Relaxed structures from a DFT study of NH3 adsorbed on Si-terminated MnP-type RhSi(011) (axes b < a < c)

They can include metastable forms and reference structures, such as a clean host or a free molecule. Learned potentials proposed many of the starting structures, and made any amorphous part.

A slab (H3NRh48Si48), relaxed in rev-vdW-DF2 with the first 48 atoms held:
100
Lattice="13.2151 0 0 -5.5688 11.9845 0 0 0 22.5" pbc="T T F"
Si 12.645 1.027 6
Si 5.431 1.414 6
Si 7.949 4.023 6
Si 0.735 4.41 6
Si 3.253 7.019 6
Si 9.255 7.406 6
Si -1.443 10.016 6
Si 4.559 10.403 6
Rh 10.353 0.718 6.726
Rh 1.421 2.201 6.726
Rh 5.657 3.714 6.726
Rh 9.94 5.197 6.726
Rh 0.961 6.71 6.726
Rh 5.244 8.194 6.726
Rh -3.735 9.707 6.726
Rh 0.548 11.19 6.726
Rh 3.475 0.243 6.992
Rh 7.711 1.756 6.992
Rh -1.221 3.239 6.992
Rh 3.015 4.752 6.992
Rh 7.298 6.235 6.992
Rh -1.681 7.748 6.992
Rh 2.602 9.231 6.992
Rh 6.838 10.744 6.992
Si 3.701 2.543 7.718
Si 9.702 2.93 7.718
Si -0.995 5.539 7.718
Si 5.006 5.926 7.718
Si 7.524 8.535 7.718
Si 0.31 8.922 7.718
Si 2.828 11.531 7.718
Si -4.386 11.918 7.718
Si 0.161 2.173 8.795
Si 6.162 2.559 8.795
Si 8.68 5.169 8.795
Si 1.466 5.556 8.795
Si 3.984 8.165 8.795
Si -3.23 8.552 8.795
Si -0.712 11.161 8.795
Si 5.289 11.548 8.795
Rh 6.848 0.35 9.521
Rh 11.084 1.863 9.521
Rh 2.152 3.346 9.521
Rh 6.388 4.859 9.521
Rh -2.544 6.343 9.521
Rh 1.692 7.856 9.521
Rh 5.975 9.339 9.521
Rh -3.004 10.852 9.521
Rh 4.224 1.396 9.732
Rh 8.442 2.919 9.733
Rh -0.472 4.392 9.729
Rh 3.745 5.918 9.733
Rh 8.046 7.388 9.732
Rh -0.952 8.916 9.729
Rh 3.352 10.384 9.719
Rh 7.569 11.908 9.732
Si 9.124 0.707 10.483
Si 1.932 1.081 10.481
Si 4.426 3.708 10.484
Si 10.449 4.08 10.486
Si -0.271 6.711 10.467
Si 5.751 7.077 10.483
Si 8.251 9.697 10.483
Si 1.062 10.072 10.473
Si 5.623 0.463 11.671
Si 11.708 0.799 11.667
Si 0.923 3.451 11.659
Si 7.015 3.792 11.665
Si 9.445 6.459 11.668
Si 2.297 6.806 11.687
Si 4.748 9.459 11.659
Si -2.381 9.778 11.668
Rh 2.455 9.172 12.235
Rh 3.322 0.168 12.262
Rh 7.71 1.579 12.268
Rh -1.38 3.166 12.267
Rh 3.011 4.585 12.274
Rh 7.14 6.165 12.261
Rh -1.675 7.567 12.265
Rh 6.841 10.573 12.269
Rh 0.723 1.168 12.504
Rh 5.018 2.645 12.501
Rh 9.238 4.17 12.505
Rh 0.313 5.621 12.45
Rh 4.537 7.165 12.511
Rh 8.84 8.634 12.503
Rh -0.16 10.142 12.483
Rh 4.146 11.633 12.502
Si 9.938 1.953 13.042
Si 2.718 2.347 13.04
Si 5.242 4.953 13.037
Si 6.534 8.34 13.043
Si -4.145 10.94 13.043
Si -1.976 5.348 13.06
Si 0.552 7.94 13.117
Si 1.838 11.317 13.053
N 0.962 7.719 15.042
H 1.847 7.198 15.106
H 0.228 7.186 15.526
H 1.086 8.632 15.499

A slab (H3NRh48Si48), relaxed in rev-vdW-DF2 with the first 48 atoms held:
100
Lattice="13.2151 0 0 -5.5688 11.9845 0 0 0 22.5" pbc="T T F"
Si 12.645 1.027 6
Si 5.431 1.414 6
Si 7.949 4.023 6
Si 0.735 4.41 6
Si 3.253 7.019 6
Si 9.255 7.406 6
Si -1.443 10.016 6
Si 4.559 10.403 6
Rh 10.353 0.718 6.726
Rh 1.421 2.201 6.726
Rh 5.657 3.714 6.726
Rh 9.94 5.197 6.726
Rh 0.961 6.71 6.726
Rh 5.244 8.194 6.726
Rh -3.735 9.707 6.726
Rh 0.548 11.19 6.726
Rh 3.475 0.243 6.992
Rh 7.711 1.756 6.992
Rh -1.221 3.239 6.992
Rh 3.015 4.752 6.992
Rh 7.298 6.235 6.992
Rh -1.681 7.748 6.992
Rh 2.602 9.231 6.992
Rh 6.838 10.744 6.992
Si 3.701 2.543 7.718
Si 9.702 2.93 7.718
Si -0.995 5.539 7.718
Si 5.006 5.926 7.718
Si 7.524 8.535 7.718
Si 0.31 8.922 7.718
Si 2.828 11.531 7.718
Si -4.386 11.918 7.718
Si 0.161 2.173 8.795
Si 6.162 2.559 8.795
Si 8.68 5.169 8.795
Si 1.466 5.556 8.795
Si 3.984 8.165 8.795
Si -3.23 8.552 8.795
Si -0.712 11.161 8.795
Si 5.289 11.548 8.795
Rh 6.848 0.35 9.521
Rh 11.084 1.863 9.521
Rh 2.152 3.346 9.521
Rh 6.388 4.859 9.521
Rh -2.544 6.343 9.521
Rh 1.692 7.856 9.521
Rh 5.975 9.339 9.521
Rh -3.004 10.852 9.521
Rh 4.223 1.396 9.732
Rh 8.44 2.924 9.729
Rh -0.471 4.392 9.719
Rh 3.746 5.916 9.732
Rh 8.048 7.389 9.732
Rh -0.95 8.912 9.733
Rh 3.351 10.384 9.729
Rh 7.568 11.911 9.733
Si 9.12 0.719 10.468
Si 1.928 1.084 10.483
Si 4.428 3.705 10.483
Si 10.454 4.08 10.473
Si -0.268 6.699 10.483
Si 5.755 7.074 10.481
Si 8.249 9.7 10.484
Si 1.057 10.072 10.486
Si 5.622 0.467 11.668
Si 11.689 0.813 11.687
Si 0.925 3.467 11.659
Si 7.011 3.786 11.669
Si 9.446 6.455 11.671
Si 2.316 6.791 11.667
Si 4.746 9.443 11.659
Si -2.377 9.784 11.665
Rh -1.368 3.18 12.234
Rh 3.317 0.173 12.261
Rh 7.718 1.574 12.266
Rh 3.018 4.58 12.269
Rh 7.145 6.16 12.262
Rh -1.682 7.571 12.268
Rh 2.443 9.159 12.267
Rh 6.834 10.577 12.274
Rh 0.714 1.172 12.511
Rh 5.017 2.642 12.503
Rh 9.232 4.149 12.483
Rh 0.323 5.641 12.502
Rh 4.546 7.16 12.504
Rh 8.841 8.637 12.501
Rh -0.154 10.162 12.505
Rh 4.136 11.613 12.45
Si 2.711 2.348 13.043
Si 5.247 4.948 13.043
Si 0.546 7.945 13.042
Si 6.541 8.339 13.04
Si -4.15 10.945 13.037
Si 9.945 1.948 13.118
Si -1.985 5.324 13.053
Si 1.847 11.341 13.06
N 10.365 1.723 15.039
H 11.219 1.151 15.098
H 9.609 1.239 15.54
H 10.549 2.632 15.485
